Relaxed point defects in Sm2Zr2O5SSe (I4mm)

Each is one defect in a periodic cell, named by the atoms that it adds and removes. Nearby atoms may have rearranged, and its site needn't be the most stable one. Unless it was free, the lattice is the bulk crystal's, which may come from another functional.

N in place of one O atom (NO44S9Se9Sm18Zr18, charge -1), loosely relaxed in r2SCAN:
99
Lattice="11.9488 0 0 0 11.9488 0 5.9744 5.9744 12.1537" pbc="T T T"
O 3.983 3.993 0.016
O 7.968 3.993 0.016
O 3.987 7.965 0.012
O 7.963 7.966 0.012
O 11.95 7.966 0.016
O 3.984 11.939 0.015
O 7.968 11.939 0.016
Zr 11.948 3.935 1.974
Zr 3.978 3.989 1.986
Zr 7.971 3.989 1.986
Zr 3.986 7.968 1.981
Zr 7.964 7.968 1.982
Zr 11.949 7.967 1.989
Zr 3.979 11.947 1.986
Zr 7.971 11.947 1.987
Zr 11.949 11.999 1.976
O 3.971 1.993 2.535
O 7.978 1.994 2.536
O 5.975 3.979 2.548
O 4.006 5.982 2.544
O 7.945 5.982 2.543
O 1.998 7.967 2.548
O 9.951 7.969 2.549
O 4.008 9.953 2.543
O 7.943 9.953 2.543
O 5.975 11.957 2.548
N 11.951 1.992 2.567
O 2.005 4.04 2.554
O 9.945 4.037 2.558
O 11.948 5.996 2.595
O 5.975 7.968 2.55
O 11.948 9.938 2.595
O 2.004 11.895 2.555
O 9.946 11.897 2.555
Sm 5.977 5.972 4.108
Sm 9.965 5.974 4.101
Sm 13.932 5.973 4.1
Sm 5.977 9.965 4.108
Sm 9.964 9.965 4.101
Sm 13.935 9.962 4.098
Sm 5.976 13.942 4.101
Sm 10.013 13.939 4.066
Sm 13.888 13.943 4.066
S 3.985 3.983 4.967
S 7.967 3.982 4.967
S 11.948 4.019 5.023
S 3.987 7.965 4.973
S 7.964 7.967 4.973
S 11.948 7.968 4.999
S 11.951 11.914 5.023
S 3.984 11.951 4.967
S 7.964 11.952 4.969
Se 5.975 5.977 7.1
Se 9.95 5.98 7.11
Se 13.945 5.98 7.111
Se 9.956 9.949 7.109
Se 13.943 9.95 7.11
Se 5.971 9.954 7.1
Se 5.972 13.94 7.096
Se 9.956 13.938 7.101
Se 13.942 13.94 7.102
Sm 3.986 3.977 8.047
Sm 7.962 3.976 8.046
Sm 11.945 3.98 8.044
Sm 11.947 11.948 8.044
Sm 3.986 11.952 8.047
Sm 7.961 11.951 8.046
Sm 3.987 7.965 8.056
Sm 7.961 7.967 8.055
Sm 11.947 7.964 8.059
O 7.969 5.971 9.622
O 11.949 5.972 9.629
O 15.929 5.971 9.623
O 5.975 7.965 9.618
O 9.956 7.965 9.636
O 13.941 7.965 9.636
O 7.969 9.959 9.624
O 11.949 9.957 9.629
O 15.93 9.96 9.622
O 9.956 11.948 9.626
O 13.942 11.948 9.626
O 5.975 11.953 9.618
O 7.965 13.938 9.629
O 11.949 13.939 9.628
O 15.933 13.94 9.629
O 5.975 15.926 9.618
O 9.955 15.93 9.627
O 13.941 15.93 9.626
Zr 5.975 5.971 10.215
Zr 9.957 5.971 10.221
Zr 13.942 5.971 10.221
Zr 5.975 9.958 10.215
Zr 9.957 9.958 10.221
Zr 13.942 9.958 10.221
Zr 5.975 13.939 10.223
Zr 9.959 13.939 10.215
Zr 13.94 13.939 10.216
O 5.973 9.968 12.145
O 5.974 17.915 12.146

N in place of one O atom (NO44S9Se9Sm18Zr18, charge +1), relaxed in r2SCAN:
99
Lattice="11.9488 0 0 0 11.9488 0 5.9744 5.9744 12.1537" pbc="T T T"
O 3.974 3.954 0.02
O 7.976 3.954 0.02
O 3.97 7.975 0.015
O 7.982 7.975 0.015
O 11.95 7.986 0.03
O 11.951 3.777 0.153
Zr 11.949 11.806 1.884
Zr 3.991 11.927 1.94
Zr 7.958 11.927 1.94
Zr 3.999 3.978 1.971
Zr 7.95 3.979 1.971
Zr 3.996 7.937 1.967
Zr 7.954 7.937 1.967
Zr 11.95 7.881 1.986
Zr 11.948 3.829 2.155
O 2.017 11.777 2.423
O 9.932 11.777 2.424
O 11.95 5.872 2.511
O 1.999 7.933 2.54
O 5.975 7.912 2.545
O 9.951 7.933 2.539
O 4.021 9.921 2.535
O 7.929 9.921 2.535
O 5.975 11.914 2.545
O 4.012 1.975 2.553
O 7.937 1.976 2.552
O 2.019 3.927 2.596
O 9.93 3.929 2.595
O 5.974 3.976 2.552
O 3.976 5.951 2.552
O 7.972 5.951 2.552
O 11.95 9.879 2.585
N 11.949 1.683 3.034
Sm 2.049 9.918 4.018
Sm 9.902 9.916 4.017
Sm 5.975 5.987 4.112
Sm 9.958 5.975 4.118
Sm 13.942 5.973 4.119
Sm 5.975 9.951 4.091
Sm 5.975 13.905 4.092
Sm 2.206 2.097 4.193
Sm 9.742 2.098 4.189
S 11.948 12.528 4.457
S 11.949 7.969 4.942
S 7.966 11.938 4.95
S 4.044 4.029 5.014
S 7.906 4.029 5.013
S 11.948 4.054 5.001
S 3.976 7.976 4.966
S 7.973 7.976 4.966
S 3.984 11.937 4.95
Se 10.028 10.067 7.03
Se 13.873 10.066 7.032
Se 5.973 6.019 7.108
Se 9.948 5.998 7.09
Se 13.95 5.998 7.091
Se 5.973 9.991 7.087
Se 5.976 13.923 7.106
Se 9.976 13.924 7.132
Se 13.922 13.924 7.132
Sm 11.951 4.012 8.045
Sm 3.978 8.015 8.033
Sm 7.968 8.015 8.031
Sm 11.952 7.998 8.016
Sm 3.987 3.997 8.056
Sm 7.958 3.997 8.056
Sm 3.995 11.953 8.088
Sm 7.953 11.95 8.089
Sm 11.953 11.975 8.255
O 7.974 6.008 9.594
O 11.949 6.005 9.586
O 15.926 6.008 9.594
O 5.975 8.01 9.606
O 9.962 8.001 9.57
O 13.938 8.001 9.574
O 7.954 9.971 9.647
O 15.946 9.971 9.648
O 7.96 13.954 9.63
O 15.94 13.954 9.631
O 5.974 15.944 9.613
O 9.954 15.958 9.615
O 13.945 15.958 9.618
O 11.95 9.984 9.661
O 5.975 11.936 9.706
O 9.958 11.961 9.674
O 13.944 11.961 9.676
O 11.95 13.959 9.672
Zr 5.976 6.005 10.154
Zr 9.962 6.006 10.187
Zr 13.938 6.006 10.187
Zr 9.946 9.958 10.233
Zr 13.954 9.958 10.233
Zr 5.976 13.95 10.232
Zr 9.942 13.977 10.226
Zr 13.958 13.977 10.226
Zr 5.976 9.94 10.336
O 5.974 6.044 12.094
O 9.998 6.01 12.134
O 13.901 6.009 12.135

N in place of one O atom (NO44S9Se9Sm18Zr18, atomic moments summing to 0.5 μB), loosely relaxed in r2SCAN:
99
Lattice="11.9488 0 0 0 11.9488 0 5.9744 5.9744 12.1537" pbc="T T T"
O 3.993 3.937 0.028
O 7.957 3.936 0.029
O 3.978 7.948 0.047
O 7.97 7.949 0.047
O 11.949 7.962 0.029
N 11.95 0.67 0.084
O 4.002 11.958 0.055
O 7.946 11.959 0.054
O 11.952 1.788 0.989
Zr 11.949 3.841 1.879
Zr 3.979 3.933 1.989
Zr 7.97 3.933 1.99
Zr 3.974 7.927 2.008
Zr 7.975 7.926 2.008
Zr 11.948 7.903 1.984
Zr 3.987 11.925 2.015
Zr 7.962 11.925 2.014
Zr 11.949 11.993 2.132
O 1.966 3.818 2.525
O 9.983 3.818 2.526
O 3.937 5.921 2.549
O 8.012 5.921 2.55
O 11.948 5.872 2.511
O 11.949 9.924 2.517
O 4.042 1.956 2.605
O 7.906 1.956 2.606
O 5.975 3.977 2.559
O 1.983 7.918 2.565
O 5.975 7.912 2.562
O 9.966 7.917 2.565
O 3.957 9.926 2.571
O 7.994 9.927 2.57
O 5.975 11.879 2.587
O 2.005 11.983 2.623
O 9.944 11.983 2.621
Sm 5.975 5.942 4.123
Sm 9.991 5.904 4.084
Sm 13.907 5.905 4.082
Sm 5.976 9.917 4.132
Sm 9.962 9.916 4.111
Sm 13.937 9.915 4.112
Sm 5.974 13.918 4.133
Sm 9.889 13.911 4.212
Sm 14.011 13.91 4.213
S 11.95 3.891 4.919
S 3.98 3.977 4.986
S 7.969 3.975 4.987
S 3.972 7.928 4.971
S 7.978 7.929 4.971
S 11.949 7.922 4.956
S 4.001 11.919 5.021
S 7.949 11.919 5.02
S 11.948 11.954 4.953
Se 5.975 5.974 7.122
Se 9.965 5.957 7.099
Se 13.93 5.959 7.098
Se 5.975 9.95 7.098
Se 9.969 9.963 7.101
Se 13.926 9.962 7.1
Se 5.974 13.99 7.131
Se 9.955 13.956 7.16
Se 13.941 13.957 7.16
Sm 7.955 4.022 8.135
Sm 11.949 4 8.11
Sm 15.94 4.022 8.133
Sm 3.979 7.972 8.059
Sm 7.968 7.971 8.06
Sm 11.947 7.962 8.069
Sm 3.987 11.96 8.065
Sm 7.959 11.961 8.065
Sm 11.949 11.953 8.101
O 7.977 6.012 9.649
O 11.948 5.987 9.65
O 15.92 6.012 9.648
O 5.973 8.015 9.587
O 9.969 7.976 9.628
O 13.927 7.976 9.626
O 7.972 9.975 9.626
O 11.949 9.974 9.639
O 15.924 9.976 9.625
O 5.973 11.983 9.572
O 9.964 11.957 9.649
O 13.934 11.957 9.651
O 7.967 13.958 9.657
O 11.949 13.956 9.663
O 15.93 13.958 9.656
O 9.957 15.949 9.676
O 13.942 15.949 9.676
O 5.973 15.982 9.748
Zr 5.974 10.02 10.216
Zr 9.956 9.96 10.233
Zr 13.941 9.96 10.233
Zr 5.974 13.973 10.24
Zr 9.955 5.994 10.258
Zr 13.942 5.994 10.258
Zr 5.973 6.1 10.305
Zr 9.954 13.946 10.252
Zr 13.944 13.946 10.252
O 5.974 10.303 12.125
